Relaxed structures: amorphous Al0.9Sc0.1O0.91N0.39 on 4H-SiC

The learned potential PET-MAD made the insulator by melting and quenching. DFT then relaxed each cell, the stacks only partly.

A periodic stack with two interfaces, and hydrogen caps where the channel is cut (Al46C120H24N23O54Sc5Si120), relaxed in r2SCAN:
392
Lattice="9.2284 5.328 0 -9.2284 5.328 0 0 0 45.3462" pbc="T T T"
Si -1.537 8 0.05
Si 1.529 8.024 0.001
Si 4.583 7.995 0.029
Si 6.142 5.311 0.104
Si -4.615 7.984 0.105
C -1.51 4.452 0.471
C -0.009 1.785 0.574
C 3.068 1.778 0.636
C -4.621 4.448 0.605
C 1.568 4.431 0.569
C -7.693 4.464 0.607
C 0.006 7.091 0.586
C 3.06 7.111 0.625
C 6.128 7.102 0.628
C 4.622 4.431 0.68
C 7.689 4.441 0.682
C -3.067 7.084 0.65
Si -0.001 1.78 2.478
Si 3.069 1.776 2.517
Si -7.69 4.447 2.507
Si -4.618 4.443 2.509
Si -1.526 4.443 2.453
Si 1.541 4.435 2.479
Si 4.613 4.44 2.543
Si 7.693 4.443 2.542
Si -3.072 7.094 2.527
Si 0.001 7.093 2.497
Si 3.072 7.103 2.51
Si 6.15 7.102 2.515
C -1.538 0.888 3.142
C 1.538 0.888 3.142
C -6.152 3.552 3.142
C -3.076 3.552 3.142
C 0 3.552 3.142
C 3.076 3.552 3.142
C 6.152 3.552 3.142
C -4.614 6.216 3.142
C -1.538 6.216 3.142
C 1.538 6.216 3.142
C 4.614 6.216 3.142
C 0 8.88 3.142
Si -1.538 0.888 5.036
Si 1.538 0.888 5.036
Si -6.152 3.552 5.036
Si -3.076 3.552 5.036
Si 0 3.552 5.036
Si 3.076 3.552 5.036
Si 6.152 3.552 5.036
Si -4.614 6.216 5.036
Si -1.538 6.216 5.036
Si 1.538 6.216 5.036
Si 4.614 6.216 5.036
Si 0 8.88 5.036
C -3.076 1.776 5.666
C 0 1.776 5.666
C 3.076 1.776 5.666
C -7.69 4.44 5.666
C -4.614 4.44 5.666
C -1.538 4.44 5.666
C 1.538 4.44 5.666
C 4.614 4.44 5.666
C 7.69 4.44 5.666
C -3.076 7.104 5.666
C 0 7.104 5.666
C 3.076 7.104 5.666
Si -3.076 1.776 7.554
Si 0 1.776 7.554
Si 3.076 1.776 7.554
Si -7.69 4.44 7.554
Si -4.614 4.44 7.554
Si -1.538 4.44 7.554
Si 1.538 4.44 7.554
Si 4.614 4.44 7.554
Si 7.69 4.44 7.554
Si -3.076 7.104 7.554
Si 0 7.104 7.554
Si 3.076 7.104 7.554
C 0 0 8.178
C -4.614 2.664 8.178
C -1.538 2.664 8.178
C 1.538 2.664 8.178
C 4.614 2.664 8.178
C -6.152 5.328 8.178
C -3.076 5.328 8.178
C 0 5.328 8.178
C 3.076 5.328 8.178
C 6.152 5.328 8.178
C -1.538 7.992 8.178
C 1.538 7.992 8.178
Si 0 0 10.071
Si -4.614 2.664 10.071
Si -1.538 2.664 10.071
Si 1.538 2.664 10.071
Si 4.614 2.664 10.071
Si -6.152 5.328 10.071
Si -3.076 5.328 10.071
Si 0 5.328 10.071
Si 3.076 5.328 10.071
Si 6.152 5.328 10.071
Si -1.538 7.992 10.071
Si 1.538 7.992 10.071
C -3.076 1.776 10.702
C 0 1.776 10.702
C 3.076 1.776 10.702
C -7.69 4.44 10.702
C -4.614 4.44 10.702
C -1.538 4.44 10.702
C 1.538 4.44 10.702
C 4.614 4.44 10.702
C 7.69 4.44 10.702
C -3.076 7.104 10.702
C 0 7.104 10.702
C 3.076 7.104 10.702
H -3.076 1.776 11.772
H 0 1.776 11.772
H 3.076 1.776 11.772
H -7.69 4.44 11.772
H -4.614 4.44 11.772
H -1.538 4.44 11.772
H 1.538 4.44 11.772
H 4.614 4.44 11.772
H 7.69 4.44 11.772
H -3.076 7.104 11.772
H 0 7.104 11.772
H 3.076 7.104 11.772
H -3.076 1.776 15.632
H 0 1.776 15.632
H 3.076 1.776 15.632
H -7.69 4.44 15.632
H -4.614 4.44 15.632
H -1.538 4.44 15.632
H 1.538 4.44 15.632
H 4.614 4.44 15.632
H 7.69 4.44 15.632
H -3.076 7.104 15.632
H 0 7.104 15.632
H 3.076 7.104 15.632
C -3.076 1.776 16.702
C 0 1.776 16.702
C 3.076 1.776 16.702
C -7.69 4.44 16.702
C -4.614 4.44 16.702
C -1.538 4.44 16.702
C 1.538 4.44 16.702
C 4.614 4.44 16.702
C 7.69 4.44 16.702
C -3.076 7.104 16.702
C 0 7.104 16.702
C 3.076 7.104 16.702
Si 0 0 17.333
Si -4.614 2.664 17.333
Si -1.538 2.664 17.333
Si 1.538 2.664 17.333
Si 4.614 2.664 17.333
Si -6.152 5.328 17.333
Si -3.076 5.328 17.333
Si 0 5.328 17.333
Si 3.076 5.328 17.333
Si 6.152 5.328 17.333
Si -1.538 7.992 17.333
Si 1.538 7.992 17.333
C 0 0 19.227
C -4.614 2.664 19.227
C -1.538 2.664 19.227
C 1.538 2.664 19.227
C 4.614 2.664 19.227
C -6.152 5.328 19.227
C -3.076 5.328 19.227
C 0 5.328 19.227
C 3.076 5.328 19.227
C 6.152 5.328 19.227
C -1.538 7.992 19.227
C 1.538 7.992 19.227
Si -3.076 1.776 19.85
Si 0 1.776 19.85
Si 3.076 1.776 19.85
Si -7.69 4.44 19.85
Si -4.614 4.44 19.85
Si -1.538 4.44 19.85
Si 1.538 4.44 19.85
Si 4.614 4.44 19.85
Si 7.69 4.44 19.85
Si -3.076 7.104 19.85
Si 0 7.104 19.85
Si 3.076 7.104 19.85
C -3.076 1.776 21.738
C 0 1.776 21.738
C 3.076 1.776 21.738
C -7.69 4.44 21.738
C -4.614 4.44 21.738
C -1.538 4.44 21.738
C 1.538 4.44 21.738
C 4.614 4.44 21.738
C 7.69 4.44 21.738
C -3.076 7.104 21.738
C 0 7.104 21.738
C 3.076 7.104 21.738
Si -1.538 0.888 22.369
Si 1.538 0.888 22.369
Si -6.152 3.552 22.369
Si -3.076 3.552 22.369
Si 0 3.552 22.369
Si 3.076 3.552 22.369
Si 6.152 3.552 22.369
Si -4.614 6.216 22.369
Si -1.538 6.216 22.369
Si 1.538 6.216 22.369
Si 4.614 6.216 22.369
Si 0 8.88 22.369
C -1.538 0.888 24.262
C 1.538 0.888 24.262
C -6.152 3.552 24.262
C -3.076 3.552 24.262
C 0 3.552 24.262
C 3.076 3.552 24.262
C 6.152 3.552 24.262
C -4.614 6.216 24.262
C -1.538 6.216 24.262
C 1.538 6.216 24.262
C 4.614 6.216 24.262
C 0 8.88 24.262
Si 0 1.778 24.905
Si 3.074 1.78 24.898
Si -7.69 4.44 24.913
Si -4.622 4.438 24.885
Si -1.537 4.436 24.878
Si 1.541 4.44 24.923
Si 4.615 4.433 24.897
Si 7.698 4.445 24.899
Si -3.073 7.107 24.893
Si 0.001 7.104 24.881
Si 3.072 7.096 24.901
Si 6.151 7.097 24.881
C -0.008 1.793 26.798
C 3.071 1.79 26.775
C -4.631 4.434 26.774
C -1.55 4.432 26.761
C 1.54 4.449 26.835
C 4.627 4.418 26.784
C 7.71 4.458 26.799
C -3.063 7.108 26.812
C -0.004 7.104 26.76
C 3.068 7.081 26.809
C 6.14 7.085 26.777
C 1.543 9.763 26.817
Si -3.097 5.317 27.344
Si -1.56 2.662 27.358
Si -0.016 5.33 27.434
Si 6.157 5.303 27.411
Si -6.155 5.359 27.442
Si -4.626 7.972 27.415
Si -1.509 8.018 27.384
Si 1.525 7.969 27.39
Si 4.598 7.979 27.369
Si 0.031 0.035 27.505
Si 1.532 2.677 27.467
Si 3.1 5.291 27.487
O -1.826 2.789 29.041
O -3.138 5.265 29.015
O 4.62 7.906 29.039
O 1.518 2.559 29.079
O 3.317 5.164 29.095
N -0.236 5.426 29.117
O 1.453 7.831 29.074
O -4.57 7.954 29.093
O -1.302 8.186 29.072
N 0.06 0.098 29.225
N 6.186 5.287 29.193
N -6.118 5.459 29.165
Al -1.635 4.482 29.735
Al 7.824 4.566 29.837
Al -0.021 7.068 29.799
Al 6.042 7.071 29.835
Al 1.56 1.012 29.913
Al 4.628 4.289 29.888
Al -4.402 6.107 30.135
Sc 3.02 8.903 30.15
O -3.259 6.906 31.22
N -4.938 4.67 31.332
N -1.82 4.565 31.535
N -3.233 2.01 31.569
O 4.821 4.243 31.594
O -0.353 7.202 31.567
O 1.602 9.32 31.634
O -1.426 9.671 31.619
O 2.059 1.296 31.66
Al -3.552 3.764 31.984
Al -1.915 6.385 32.154
Al 0.052 8.8 32.344
Al -6.255 5.205 32.475
Al 6.247 4.23 32.554
Al -0.536 4.035 32.721
O 1.156 4.148 33.108
Al -2.78 1.804 33.29
Sc 2.371 2.507 33.277
O -5.317 6.475 33.55
O -2.728 8.037 33.577
O -1.253 5.52 33.835
N -1.224 2.745 33.852
N -3.789 3.45 33.906
O -6.641 4.271 34.013
N 6.118 5.466 34.059
N -0.152 8.859 34.186
O 2.953 6.182 34.41
O 1.095 1.228 34.503
O 3.856 3.514 34.476
Al -4.232 7.502 34.464
Al -2.222 4.138 34.558
Al 4.33 5.189 34.712
Al -8.159 4.763 34.751
Sc 1.199 5.475 34.794
Al -5.281 3.659 34.902
Al -1.674 8.372 35.096
Al -0.102 2.318 35.23
O 0.588 3.794 35.925
Al 6.61 5.688 35.881
O -5.16 5.102 36.114
N -3.074 7.309 36.062
O -2.45 4.318 36.291
O 3.285 8.173 36.422
N -1.282 1.542 36.537
N 4.859 5.58 36.504
O -1.616 9.608 36.512
O -8.038 4.81 36.585
Al -3.587 5.619 36.624
O 1.666 5.868 36.767
Al 3.274 6.523 37.065
Al -6.414 4.385 37.165
Al 8.872 5.379 37.296
Al -1.968 3.052 37.465
Al 0.979 4.459 37.72
Al -3.126 7.654 38.014
O -0.581 3.72 38.328
Al 5.017 5.064 38.279
O -3.765 6.006 38.322
O 2.331 3.576 38.361
N -3.18 3.321 38.94
O -6.165 4.637 38.879
N 3.77 6.334 38.92
O 0.185 0.265 38.998
O 6.492 5.904 39.01
N 5.117 3.457 39.096
O -1.702 7.703 39.106
O 0.798 5.805 39.276
Al -4.308 4.746 39.437
Al 3.295 3.106 39.709
Al 5.279 7.15 39.7
Al -1.437 3.684 39.876
Al -7.343 5.586 39.907
Al 2.375 5.825 40.065
Al 7.959 5.95 40.061
Al -0.622 6.567 40.112
O -6.234 6.856 40.427
Al -2.601 8.702 40.354
O -1.548 5.169 40.678
O -1.182 2.2 40.752
O 2.643 4.244 40.996
O -4.373 4.79 41.165
N 7.482 4.768 41.393
N -0.159 7.703 41.408
O -8.017 5.164 41.453
O 5.192 7.111 41.453
O 2.421 6.784 41.558
O -3.474 7.867 41.601
Al -0.124 9.335 42.159
Sc -4.644 6.339 42.388
Sc -3.168 3.536 42.505
Al 3.864 6.741 42.622
Al 0.913 6.898 42.584
Al 2.15 4.176 42.77
Al 7.52 6.12 42.868
Al 1.448 0.848 42.95
Al -3.069 8.798 43.049
N -1.817 2.488 43.543
N 1.628 2.6 43.493
O 0.473 5.405 43.522
O -3.307 5.303 43.638
N 3.273 5.333 43.616
N 9.122 5.345 43.588
O 6.198 5.167 43.75
O -6.225 5.517 43.654
O 4.501 8.025 43.71
O 1.448 8.109 43.718
O -4.484 7.99 43.808
O -1.625 8.136 43.77
Si -1.569 2.639 45.223
Si 1.544 2.659 45.241
Si 0.091 5.333 45.201
Si -3.091 5.335 45.298
Si 3.129 5.333 45.309
Si 9.192 5.323 45.333
Si -6.155 5.352 45.337

A periodic stack with two interfaces, and hydrogen caps where the channel is cut (Al46C120H24N23O54Sc5Si120), relaxed in r2SCAN:
392
Lattice="9.2284 5.328 0 -9.2284 5.328 0 0 0 44.9311" pbc="T T T"
Si 3.116 5.319 0.002
Si 6.174 5.303 0.049
Si -1.47 7.956 -0.003
Si -4.624 2.674 0.097
Si -1.522 2.672 0.131
Si -3.041 5.339 0.106
Si 0.045 5.327 0.079
C 3.1 1.812 0.522
C 0.013 1.75 0.59
C 1.57 4.414 0.613
C 4.649 4.413 0.588
C -4.611 4.464 0.627
C -3.046 7.112 0.617
C 3.091 7.094 0.644
C 1.561 9.744 0.572
C -1.511 9.757 0.601
C -1.515 4.439 0.692
C 0.047 7.09 0.654
C 6.165 7.092 0.65
Si 0.009 1.766 2.507
Si 3.083 1.79 2.46
Si -4.623 4.449 2.523
Si 1.548 4.43 2.507
Si 4.62 4.424 2.495
Si -3.075 7.111 2.505
Si 0.013 7.104 2.518
Si 3.07 7.104 2.516
Si 6.152 7.096 2.544
Si -1.53 9.765 2.506
Si 1.543 9.759 2.48
Si -1.534 4.444 2.559
C -1.538 0.888 3.142
C 1.538 0.888 3.142
C -6.152 3.552 3.142
C -3.076 3.552 3.142
C 0 3.552 3.142
C 3.076 3.552 3.142
C 6.152 3.552 3.142
C -4.614 6.216 3.142
C -1.538 6.216 3.142
C 1.538 6.216 3.142
C 4.614 6.216 3.142
C 0 8.88 3.142
Si -1.538 0.888 5.036
Si 1.538 0.888 5.036
Si -6.152 3.552 5.036
Si -3.076 3.552 5.036
Si 0 3.552 5.036
Si 3.076 3.552 5.036
Si 6.152 3.552 5.036
Si -4.614 6.216 5.036
Si -1.538 6.216 5.036
Si 1.538 6.216 5.036
Si 4.614 6.216 5.036
Si 0 8.88 5.036
C -3.076 1.776 5.666
C 0 1.776 5.666
C 3.076 1.776 5.666
C -7.69 4.44 5.666
C -4.614 4.44 5.666
C -1.538 4.44 5.666
C 1.538 4.44 5.666
C 4.614 4.44 5.666
C 7.69 4.44 5.666
C -3.076 7.104 5.666
C 0 7.104 5.666
C 3.076 7.104 5.666
Si -3.076 1.776 7.554
Si 0 1.776 7.554
Si 3.076 1.776 7.554
Si -7.69 4.44 7.554
Si -4.614 4.44 7.554
Si -1.538 4.44 7.554
Si 1.538 4.44 7.554
Si 4.614 4.44 7.554
Si 7.69 4.44 7.554
Si -3.076 7.104 7.554
Si 0 7.104 7.554
Si 3.076 7.104 7.554
C 0 0 8.178
C -4.614 2.664 8.178
C -1.538 2.664 8.178
C 1.538 2.664 8.178
C 4.614 2.664 8.178
C -6.152 5.328 8.178
C -3.076 5.328 8.178
C 0 5.328 8.178
C 3.076 5.328 8.178
C 6.152 5.328 8.178
C -1.538 7.992 8.178
C 1.538 7.992 8.178
Si 0 0 10.071
Si -4.614 2.664 10.071
Si -1.538 2.664 10.071
Si 1.538 2.664 10.071
Si 4.614 2.664 10.071
Si -6.152 5.328 10.071
Si -3.076 5.328 10.071
Si 0 5.328 10.071
Si 3.076 5.328 10.071
Si 6.152 5.328 10.071
Si -1.538 7.992 10.071
Si 1.538 7.992 10.071
C -3.076 1.776 10.702
C 0 1.776 10.702
C 3.076 1.776 10.702
C -7.69 4.44 10.702
C -4.614 4.44 10.702
C -1.538 4.44 10.702
C 1.538 4.44 10.702
C 4.614 4.44 10.702
C 7.69 4.44 10.702
C -3.076 7.104 10.702
C 0 7.104 10.702
C 3.076 7.104 10.702
H -3.076 1.776 11.772
H 0 1.776 11.772
H 3.076 1.776 11.772
H -7.69 4.44 11.772
H -4.614 4.44 11.772
H -1.538 4.44 11.772
H 1.538 4.44 11.772
H 4.614 4.44 11.772
H 7.69 4.44 11.772
H -3.076 7.104 11.772
H 0 7.104 11.772
H 3.076 7.104 11.772
H -3.076 1.776 15.632
H 0 1.776 15.632
H 3.076 1.776 15.632
H -7.69 4.44 15.632
H -4.614 4.44 15.632
H -1.538 4.44 15.632
H 1.538 4.44 15.632
H 4.614 4.44 15.632
H 7.69 4.44 15.632
H -3.076 7.104 15.632
H 0 7.104 15.632
H 3.076 7.104 15.632
C -3.076 1.776 16.702
C 0 1.776 16.702
C 3.076 1.776 16.702
C -7.69 4.44 16.702
C -4.614 4.44 16.702
C -1.538 4.44 16.702
C 1.538 4.44 16.702
C 4.614 4.44 16.702
C 7.69 4.44 16.702
C -3.076 7.104 16.702
C 0 7.104 16.702
C 3.076 7.104 16.702
Si 0 0 17.333
Si -4.614 2.664 17.333
Si -1.538 2.664 17.333
Si 1.538 2.664 17.333
Si 4.614 2.664 17.333
Si -6.152 5.328 17.333
Si -3.076 5.328 17.333
Si 0 5.328 17.333
Si 3.076 5.328 17.333
Si 6.152 5.328 17.333
Si -1.538 7.992 17.333
Si 1.538 7.992 17.333
C 0 0 19.227
C -4.614 2.664 19.227
C -1.538 2.664 19.227
C 1.538 2.664 19.227
C 4.614 2.664 19.227
C -6.152 5.328 19.227
C -3.076 5.328 19.227
C 0 5.328 19.227
C 3.076 5.328 19.227
C 6.152 5.328 19.227
C -1.538 7.992 19.227
C 1.538 7.992 19.227
Si -3.076 1.776 19.85
Si 0 1.776 19.85
Si 3.076 1.776 19.85
Si -7.69 4.44 19.85
Si -4.614 4.44 19.85
Si -1.538 4.44 19.85
Si 1.538 4.44 19.85
Si 4.614 4.44 19.85
Si 7.69 4.44 19.85
Si -3.076 7.104 19.85
Si 0 7.104 19.85
Si 3.076 7.104 19.85
C -3.076 1.776 21.738
C 0 1.776 21.738
C 3.076 1.776 21.738
C -7.69 4.44 21.738
C -4.614 4.44 21.738
C -1.538 4.44 21.738
C 1.538 4.44 21.738
C 4.614 4.44 21.738
C 7.69 4.44 21.738
C -3.076 7.104 21.738
C 0 7.104 21.738
C 3.076 7.104 21.738
Si -1.538 0.888 22.369
Si 1.538 0.888 22.369
Si -6.152 3.552 22.369
Si -3.076 3.552 22.369
Si 0 3.552 22.369
Si 3.076 3.552 22.369
Si 6.152 3.552 22.369
Si -4.614 6.216 22.369
Si -1.538 6.216 22.369
Si 1.538 6.216 22.369
Si 4.614 6.216 22.369
Si 0 8.88 22.369
C -1.538 0.888 24.262
C 1.538 0.888 24.262
C -6.152 3.552 24.262
C -3.076 3.552 24.262
C 0 3.552 24.262
C 3.076 3.552 24.262
C 6.152 3.552 24.262
C -4.614 6.216 24.262
C -1.538 6.216 24.262
C 1.538 6.216 24.262
C 4.614 6.216 24.262
C 0 8.88 24.262
Si -3.082 1.785 24.932
Si -0.006 1.779 24.898
Si 3.074 1.783 24.881
Si -7.695 4.447 24.896
Si -4.615 4.424 24.897
Si -1.541 4.44 24.901
Si 1.529 4.433 24.923
Si 4.612 4.439 24.875
Si 7.687 4.441 24.867
Si -3.081 7.1 24.873
Si -0.002 7.101 24.883
Si 3.07 7.112 24.935
C 4.603 4.438 26.732
C 7.666 4.441 26.741
C -3.103 7.096 26.749
C -0.029 1.782 26.786
C 3.069 1.792 26.759
C -4.631 4.407 26.78
C 1.5 4.418 26.841
C -7.719 4.478 26.797
C -1.563 4.458 26.793
C -0.031 7.111 26.76
C -3.091 1.793 26.881
C 3.03 7.124 26.859
Si -1.58 8 27.322
Si 1.528 2.615 27.439
Si 4.602 2.673 27.362
Si -6.144 5.349 27.353
Si -3.12 5.327 27.383
Si -0.035 5.347 27.429
Si 3.061 5.302 27.445
Si 6.128 5.312 27.357
Si 9.17 5.337 27.392
Si 1.46 8.039 27.421
Si -1.523 2.718 27.485
Si 4.569 7.99 27.565
O 6.161 5.185 29.038
O -5.984 5.403 28.958
O -3.235 5.381 29.032
O -4.511 8.043 29.024
O -1.644 8.056 28.99
O 1.156 8.149 29.037
O 1.479 2.278 29.073
N 3.243 5.215 29.088
O 8.925 5.398 29.06
O -0.18 5.507 29.075
N -1.401 2.818 29.237
N -4.648 2.693 29.39
Al -0.046 1.692 29.882
Al 4.68 4.427 29.915
Al -0.202 7.161 30.009
Al -4.857 4.555 30.127
Al -3.18 6.956 30.121
Al -2.912 2.124 30.169
Al 7.554 4.421 30.186
Al 3.198 6.653 30.181
Al -1.192 4.588 30.508
Sc -6.522 6.604 30.688
O 5.95 3.465 30.976
O -4.53 6.159 31.035
N -1.616 6.346 31.043
Al 1.378 8.798 31.015
O 7.295 6.105 31.074
O -6.473 4.505 31.154
O 4.405 5.794 31.241
N 1.649 6.988 31.17
O -2.722 3.583 31.28
N -0.454 8.826 31.282
N 0.663 1.53 31.594
O 0.312 4.361 31.707
O 3.008 2.891 31.979
Al 0.99 5.888 32.446
Al -1.362 7.553 32.448
Al -0.809 0.909 32.486
Al 1.284 3.044 32.477
Sc 4.905 3.121 32.706
Al -3.075 3.206 32.947
Al 4.098 6.134 32.974
N 4.552 7.808 33.407
O -1.683 2.1 33.547
O 2.458 5.48 33.464
N -0.31 6.487 33.648
O 5.122 4.857 33.666
O 8.596 5.067 33.779
N -2.898 7.462 33.787
O 1.214 3.279 34.263
Al -2.013 5.895 34.401
N -2.843 4.285 34.465
Sc 6.643 5.423 34.944
Al 1.883 4.769 35.004
Al -4.38 3.169 35.072
Al -1.795 2.928 35.214
Al -8.794 5.116 35.154
Al 0.041 7.145 35.32
O 0.763 8.786 35.579
O -7.397 6.212 35.657
Al -3.114 7.805 35.688
N -3.225 1.916 35.914
N 1.602 6.373 36.043
N -1.588 6.751 36.127
O -0.742 0.429 36.246
O 6.13 4.107 36.19
Al 0.977 2.457 36.283
O -0.575 3.215 36.341
N -5.615 3.85 36.27
Al -5.857 5.722 36.486
O -4.496 6.912 36.526
Al 2.12 8.097 36.471
O 2.019 3.87 36.613
Al 1.675 5.369 37.584
Al 5.917 6.949 37.639
Al -1.639 6.444 37.923
Al -0.553 0.445 37.962
O 0.824 1.603 38.093
Al -5.5 3.786 38.193
O 2.047 8.364 38.304
N -5.818 5.595 38.414
Al -4.3 6.862 38.428
O 0.036 5.776 38.474
O -2.953 5.446 38.587
O 3.081 5.507 38.578
O 6.986 5.901 38.571
O -2.706 7.878 38.699
N -4.207 2.644 38.823
O -0.43 9.572 38.854
Al 2.228 1.473 39.189
O 3.577 2.66 39.265
Al 6.908 4.179 39.497
Al 0.886 8.699 39.609
Al 3.429 4.354 39.842
Sc -2.929 4.003 40.005
Al 0.234 5.58 40.246
Al 4.844 6.661 40.192
N 5.149 4.795 40.454
O 0.272 7.354 40.674
O 1.409 1.736 40.816
N 1.82 4.78 40.921
N -0.909 4.25 40.968
O -3.067 2.152 41.093
O 3.373 7.149 41.074
O 1.431 9.676 41.054
O -4.344 4.924 41.152
O -1.708 9.215 41.208
Al 0.891 3.338 41.572
Sc -5.97 3.591 42.016
Al 5.891 4.005 42.04
Al 2.261 6.215 42.139
Al -7.751 5.928 42.227
Al -0.11 8.563 42.162
Al -4.439 6.13 42.475
Al -3.081 1.835 42.748
Al -1.474 4.515 42.667
N -4.272 7.937 42.985
N -6.117 5.453 43.122
N 1.589 7.827 43.078
O 1.292 2.512 43.17
O 0.133 10.527 43.199
O -2.958 5.316 43.344
O 3.151 5.329 43.334
O 6.173 5.447 43.279
O -1.302 7.976 43.334
O -4.519 2.673 43.375
O -1.709 2.811 43.383
O -0.043 5.188 43.385
Si -4.536 8 44.726
Si 1.525 2.66 44.836
Si 1.568 7.939 44.813
Si -6.158 5.358 44.864
Si 0.028 10.613 44.874
